Relaxed surfaces of Ti9O17 (P-1)

Miller indices refer to the conventional cell with roughly a = 5.5 Å, b = 7.1 Å, c = 14.7 Å, alpha = 96.6°, beta = 90.4°, gamma = 108.5°. A slab's termination, or an adsorbate's site, needn't be the most stable one. Unless it was free, the lattice is the bulk crystal's, which may come from another functional.

A (10-4) slab with NH3 added as an adsorbate (H3NO102Ti54, net moment 2 μB), relaxed in r2SCAN+U with the first 49 atoms held:
160
Lattice="7.1381 0 0 -1.532 25.0703 0 0 0 24.0797" pbc="T T F"
O 5.327 3.979 6.199
O 6.57 6.709 6.18
O 4.152 1.293 6.365
O -0.279 11.093 6.519
O 1.424 23.646 6.515
O -0.914 18.236 6.746
O 0.243 20.955 6.686
O 3.048 10.035 6.85
O 4.374 12.634 6.865
O 5.128 15.462 6.875
O 5.33 8.909 7.024
O 1.819 7.324 7.146
Ti 5.07 10.882 7.12
O 4.068 6.283 7.158
O 2.885 3.554 7.336
O 0.643 4.547 7.289
Ti 5.89 5.326 7.26
Ti 4.742 2.748 7.401
Ti -0.106 7.887 7.432
Ti 3.578 8.176 7.392
Ti 1.335 10.792 7.381
Ti 3.548 0.059 7.481
O 1.686 0.843 7.485
O 6.584 1.849 7.462
Ti 2.366 5.451 7.549
Ti 1.171 2.739 7.712
O 3.677 17.837 7.745
O 4.882 20.529 7.739
Ti 0.806 22.435 7.655
O -1.048 23.219 7.662
O 3.847 24.226 7.663
Ti 5.462 17.043 7.832
Ti -0.419 19.711 7.778
Ti 7.108 0.04 7.895
Ti 4.448 14.138 7.872
O 2.633 21.531 7.865
O 2.613 15.154 7.953
O 1.429 18.842 8.037
Ti 4.375 22.415 8.09
Ti 0.931 14.152 8.155
Ti 3.187 19.715 8.192
O 1.632 12.341 8.251
O 0.215 16.148 8.34
Ti 1.952 17.027 8.311
O 0.726 9.499 8.444
O 5.341 4.134 8.745
O 6.525 6.781 8.703
O 6.184 13.628 8.715
O 4.124 1.424 8.9
O 5.079 10.941 8.908
O 1.341 23.796 9.073
O 3.647 8.269 9.158
O 2.394 5.512 9.321
O 5.997 18.368 9.297
O 0.049 21.059 9.259
O 1.19 2.793 9.511
O 4.847 15.727 9.484
O 0.003 0.134 9.694
O 3.691 13.282 9.791
O 4.429 22.46 9.874
O 3.312 19.706 9.975
O 1.25 14.257 10.134
O 2.311 16.961 10.057
Ti 5.563 12.39 10.223
Ti -0.569 15.227 10.169
O 2.525 10.536 10.337
Ti 4.349 9.72 10.399
O 0.242 11.558 10.429
Ti 3.131 15.112 10.448
Ti 1.995 12.365 10.472
Ti 3.042 6.954 10.609
O 1.247 7.786 10.598
O 6.115 8.873 10.554
Ti 4.156 1.576 10.736
O 4.852 6.134 10.72
Ti 0.739 9.684 10.662
O 5.956 2.363 10.848
O 3.618 3.43 10.809
Ti 1.809 4.246 10.782
Ti 5.384 4.293 10.816
O 0.024 5.079 10.761
Ti 6.634 6.974 10.815
Ti 0.576 1.573 10.948
Ti 1.381 23.937 10.888
O 2.378 0.748 10.961
O 3.152 24.744 11.014
Ti -1.004 18.487 11.134
Ti 0.085 21.227 11.054
O 1.893 22.04 11.149
O -0.396 23.095 11.232
Ti 4.943 23.96 11.159
Ti 3.655 21.241 11.308
Ti 2.689 18.423 11.383
O 0.854 19.382 11.414
O 5.913 13.896 11.545
O -0.231 16.642 11.546
O 4.845 11.226 11.7
O 5.502 20.37 11.68
O 3.676 8.448 11.862
O 2.429 5.665 12.071
O 4.375 17.867 12.06
O 1.215 2.942 12.232
O 2.062 12.576 12.296
O 3.252 15.243 12.272
O 0.028 0.322 12.407
O 0.777 9.813 12.496
O 4.215 22.715 12.625
O 6.649 7.104 12.664
O 5.428 4.372 12.801
O 3.078 19.973 12.815
O 4.255 1.75 12.874
O 1.394 24.122 13.115
O 1.872 17.531 13.182
Ti 6.064 13.907 13.33
Ti 0.147 16.629 13.352
Ti 1.213 19.508 13.396
O 0.423 21.242 13.353
Ti 4.88 11.217 13.483
O 0.659 14.775 13.503
O -0.601 18.511 13.491
Ti 3.682 8.512 13.63
O -0.517 12.101 13.695
Ti 3.783 16.568 13.697
Ti 4.787 19.467 13.677
Ti 2.46 5.808 13.835
O 4.362 13.101 13.829
Ti 2.52 13.89 13.754
O 5.523 15.763 13.811
O 5.411 9.395 13.897
O 3.159 10.404 13.894
Ti 1.315 11.185 13.892
Ti 1.267 3.095 14.024
O 1.952 7.695 14.049
Ti 3.755 0.652 14.144
O 4.196 6.681 14.079
Ti 0.106 8.502 14.06
Ti 0.073 0.383 14.203
O 0.741 4.959 14.219
Ti 6.03 5.832 14.171
Ti 0.776 22.828 14.164
Ti 4.864 3.222 14.322
O 2.987 3.97 14.284
O 1.827 1.215 14.447
O 6.718 2.254 14.44
Ti 4.188 22.73 14.412
O 3.934 24.708 14.548
O 4.088 18.155 14.684
O 4.864 20.991 14.682
O -0.919 23.59 14.716
O 2.98 15.406 14.802
O 1.863 12.672 14.876
O 0.693 9.971 15.039
O 2.388 22.52 15.019
O 6.638 7.249 15.191
O 4.22 1.83 15.401
O 5.441 4.571 15.36
N 0.457 16.672 15.613
H 1.371 16.241 15.766
H -0.248 16.084 16.042
H 0.431 17.56 16.1

A (10-4) slab with NH3 added as an adsorbate (H3NO102Ti54, net moment 2 μB), relaxed in r2SCAN+U with the first 49 atoms held:
160
Lattice="7.1381 0 0 -1.532 25.0703 0 0 0 24.0797" pbc="T T F"
O 5.327 3.979 6.199
O 6.57 6.709 6.18
O 4.152 1.293 6.365
O -0.279 11.093 6.519
O 1.424 23.646 6.515
O -0.914 18.236 6.746
O 0.243 20.955 6.686
O 3.048 10.035 6.85
O 4.374 12.634 6.865
O 5.128 15.462 6.875
O 5.33 8.909 7.024
O 1.819 7.324 7.146
Ti 5.07 10.882 7.12
O 4.068 6.283 7.158
O 2.885 3.554 7.336
O 0.643 4.547 7.289
Ti 5.89 5.326 7.26
Ti 4.742 2.748 7.401
Ti -0.106 7.887 7.432
Ti 3.578 8.176 7.392
Ti 1.335 10.792 7.381
Ti 3.548 0.059 7.481
O 1.686 0.843 7.485
O 6.584 1.849 7.462
Ti 2.366 5.451 7.549
Ti 1.171 2.739 7.712
O 3.677 17.837 7.745
O 4.882 20.529 7.739
Ti 0.806 22.435 7.655
O -1.048 23.219 7.662
O 3.847 24.226 7.663
Ti 5.462 17.043 7.832
Ti -0.419 19.711 7.778
Ti 7.108 0.04 7.895
Ti 4.448 14.138 7.872
O 2.633 21.531 7.865
O 2.613 15.154 7.953
O 1.429 18.842 8.037
Ti 4.375 22.415 8.09
Ti 0.931 14.152 8.155
Ti 3.187 19.715 8.192
O 1.632 12.341 8.251
O 0.215 16.148 8.34
Ti 1.952 17.027 8.311
O 0.726 9.499 8.444
O 5.341 4.134 8.745
O 6.525 6.781 8.703
O 6.184 13.628 8.715
O 4.124 1.424 8.9
O 5.081 10.947 8.909
O 1.338 23.795 9.072
O 3.65 8.278 9.155
O 2.388 5.498 9.323
O 5.989 18.373 9.288
O 0.049 21.049 9.268
O 1.196 2.804 9.515
O 4.844 15.728 9.481
O 0.01 0.157 9.689
O 3.694 13.285 9.8
O 4.425 22.44 9.872
O 3.315 19.7 9.978
O 1.252 14.257 10.133
Ti -0.578 15.197 10.143
O 2.313 16.964 10.056
Ti 5.564 12.391 10.233
O 2.527 10.538 10.34
Ti 4.353 9.725 10.399
O 0.243 11.561 10.431
Ti 1.997 12.366 10.482
Ti 3.131 15.117 10.458
Ti 3.044 6.956 10.59
O 1.248 7.789 10.59
O 6.115 8.875 10.555
Ti 4.172 1.573 10.734
O 4.854 6.138 10.714
Ti 0.739 9.684 10.663
O 5.956 2.375 10.845
O 3.618 3.432 10.813
Ti 1.8 4.222 10.809
Ti 5.381 4.291 10.797
O 0.025 5.079 10.76
Ti 6.637 6.97 10.812
Ti 1.376 23.947 10.886
O 2.381 0.753 10.962
Ti 0.607 1.624 10.981
O 3.144 24.744 11.005
Ti -1.028 18.517 11.114
Ti 0.095 21.233 11.062
O 1.888 22.039 11.147
Ti 4.942 23.957 11.133
O -0.395 23.086 11.237
Ti 3.644 21.232 11.315
Ti 2.687 18.429 11.389
O 0.847 19.375 11.438
O -0.212 16.658 11.48
O 5.928 13.901 11.564
O 4.848 11.228 11.704
O 5.503 20.37 11.7
O 3.676 8.449 11.856
O 2.421 5.68 12.042
O 4.373 17.875 12.06
O 1.222 2.941 12.275
O 2.059 12.581 12.3
O 3.24 15.26 12.282
O 0.019 0.332 12.378
O 0.778 9.813 12.497
O 4.198 22.713 12.625
O 6.653 7.104 12.665
O 5.437 4.381 12.798
O 3.073 19.97 12.828
O 4.261 1.743 12.873
O 1.397 24.119 13.106
Ti 0.112 16.624 13.23
O 1.847 17.522 13.226
Ti 6.067 13.911 13.355
Ti 1.194 19.485 13.428
O 0.433 21.23 13.36
Ti 4.885 11.226 13.488
O 0.666 14.806 13.522
O -0.596 18.461 13.527
Ti 3.684 8.524 13.622
O -0.511 12.108 13.701
Ti 3.771 16.58 13.728
Ti 4.773 19.474 13.688
Ti 2.467 5.82 13.801
O 4.369 13.111 13.828
Ti 2.517 13.914 13.772
O 5.549 15.796 13.805
O 5.416 9.402 13.897
O 3.164 10.41 13.892
Ti 1.323 11.196 13.892
O 1.959 7.706 14.044
Ti 3.75 0.649 14.14
O 4.202 6.688 14.073
Ti 0.111 8.515 14.058
Ti 0.07 0.378 14.164
Ti 1.26 3.122 14.163
O 3.019 4.007 14.227
O 0.753 4.986 14.22
Ti 6.027 5.848 14.162
Ti 0.771 22.828 14.158
Ti 4.869 3.233 14.287
O 1.818 1.164 14.432
O 6.695 2.236 14.421
Ti 4.178 22.735 14.406
O 3.922 24.717 14.551
O 4.076 18.167 14.691
O 4.854 20.999 14.685
O -0.937 23.581 14.694
O 3.005 15.398 14.812
O 1.869 12.671 14.877
O 0.699 9.975 15.039
O 2.372 22.536 15.024
O 6.641 7.253 15.191
O 4.17 1.857 15.407
O 5.461 4.56 15.355
N 1.516 3.14 16.397
H 2.444 2.748 16.553
H 1.483 4.069 16.801
H 0.826 2.575 16.878

A (10-4) slab with NH3 added as an adsorbate (H3NO102Ti54, net moment 2 μB), relaxed in r2SCAN+U with the first 49 atoms held:
160
Lattice="7.1381 0 0 -1.532 25.0703 0 0 0 24.0797" pbc="T T F"
O 5.327 3.979 6.199
O 6.57 6.709 6.18
O 4.152 1.293 6.365
O -0.279 11.093 6.519
O 1.424 23.646 6.515
O -0.914 18.236 6.746
O 0.243 20.955 6.686
O 3.048 10.035 6.85
O 4.374 12.634 6.865
O 5.128 15.462 6.875
O 5.33 8.909 7.024
O 1.819 7.324 7.146
Ti 5.07 10.882 7.12
O 4.068 6.283 7.158
O 2.885 3.554 7.336
O 0.643 4.547 7.289
Ti 5.89 5.326 7.26
Ti 4.742 2.748 7.401
Ti -0.106 7.887 7.432
Ti 3.578 8.176 7.392
Ti 1.335 10.792 7.381
Ti 3.548 0.059 7.481
O 1.686 0.843 7.485
O 6.584 1.849 7.462
Ti 2.366 5.451 7.549
Ti 1.171 2.739 7.712
O 3.677 17.837 7.745
O 4.882 20.529 7.739
Ti 0.806 22.435 7.655
O -1.048 23.219 7.662
O 3.847 24.226 7.663
Ti 5.462 17.043 7.832
Ti -0.419 19.711 7.778
Ti 7.108 0.04 7.895
Ti 4.448 14.138 7.872
O 2.633 21.531 7.865
O 2.613 15.154 7.953
O 1.429 18.842 8.037
Ti 4.375 22.415 8.09
Ti 0.931 14.152 8.155
Ti 3.187 19.715 8.192
O 1.632 12.341 8.251
O 0.215 16.148 8.34
Ti 1.952 17.027 8.311
O 0.726 9.499 8.444
O 5.341 4.134 8.745
O 6.525 6.781 8.703
O 6.184 13.628 8.715
O 4.124 1.424 8.9
O 5.08 10.946 8.909
O 1.339 23.8 9.07
O 3.648 8.272 9.158
O 2.395 5.514 9.321
O 5.985 18.376 9.287
O 0.049 21.053 9.267
O 1.191 2.795 9.511
O 4.845 15.728 9.479
O 0.005 0.138 9.694
O 3.693 13.286 9.798
O 4.428 22.453 9.875
O 3.317 19.708 9.976
O 1.252 14.257 10.133
Ti -0.578 15.198 10.141
O 2.315 16.967 10.055
Ti 5.564 12.39 10.232
O 2.527 10.539 10.341
Ti 4.351 9.723 10.399
O 0.244 11.561 10.432
Ti 1.998 12.367 10.481
Ti 3.13 15.121 10.451
Ti 3.043 6.956 10.608
O 1.249 7.787 10.599
O 6.116 8.875 10.554
Ti 4.163 1.573 10.736
O 4.852 6.135 10.72
Ti 0.739 9.686 10.665
O 5.957 2.365 10.848
O 3.619 3.431 10.809
Ti 1.81 4.247 10.782
Ti 5.381 4.293 10.818
O 0.026 5.08 10.762
Ti 6.636 6.974 10.815
Ti 0.58 1.576 10.947
Ti 1.376 23.939 10.884
O 2.378 0.751 10.962
O 3.153 24.745 11.013
Ti -1.022 18.528 11.112
Ti 0.106 21.213 11.071
O 1.899 22.045 11.138
O -0.392 23.096 11.236
Ti 4.948 23.954 11.154
Ti 3.645 21.235 11.313
Ti 2.659 18.445 11.397
O 0.841 19.375 11.427
O -0.213 16.665 11.468
O 5.929 13.9 11.561
O 4.847 11.227 11.704
O 5.499 20.372 11.708
O 3.678 8.451 11.863
O 2.43 5.667 12.07
O 4.37 17.893 12.06
O 1.217 2.945 12.232
O 2.061 12.585 12.299
O 3.245 15.26 12.275
O 0.025 0.327 12.405
O 0.778 9.816 12.497
O 4.21 22.715 12.627
O 6.65 7.106 12.664
O 5.428 4.375 12.8
O 3.067 19.977 12.833
O 4.254 1.754 12.875
O 1.403 24.124 13.117
Ti 0.116 16.629 13.219
O 1.847 17.52 13.22
O 0.444 21.259 13.328
Ti 6.071 13.91 13.351
Ti 4.881 11.225 13.489
O 0.668 14.807 13.517
O -0.596 18.457 13.521
Ti 1.189 19.488 13.524
Ti 3.685 8.517 13.63
O -0.511 12.107 13.7
Ti 3.776 16.574 13.709
Ti 4.77 19.471 13.665
Ti 2.461 5.814 13.834
O 4.369 13.113 13.827
Ti 2.516 13.912 13.77
O 5.551 15.795 13.796
O 5.413 9.401 13.898
O 3.163 10.409 13.894
Ti 1.322 11.192 13.895
Ti 1.268 3.101 14.024
O 1.955 7.699 14.047
Ti 3.754 0.659 14.146
O 4.197 6.685 14.078
Ti 0.109 8.51 14.06
Ti 0.07 0.39 14.198
O 0.742 4.963 14.217
Ti 6.031 5.839 14.172
Ti 0.774 22.831 14.156
Ti 4.864 3.228 14.321
O 2.987 3.975 14.284
O 1.825 1.216 14.448
O 6.719 2.258 14.437
Ti 4.193 22.739 14.408
O 3.933 24.714 14.551
O 4.097 18.16 14.697
O 4.844 20.989 14.692
O -0.929 23.584 14.706
O 3.004 15.409 14.805
O 1.869 12.674 14.876
O 0.697 9.975 15.039
O 2.384 22.521 15.041
O 6.64 7.253 15.19
O 4.219 1.836 15.402
O 5.443 4.575 15.359
N 1.746 19.623 15.66
H 2.521 18.965 15.767
H 2.132 20.558 15.813
H 1.062 19.442 16.386
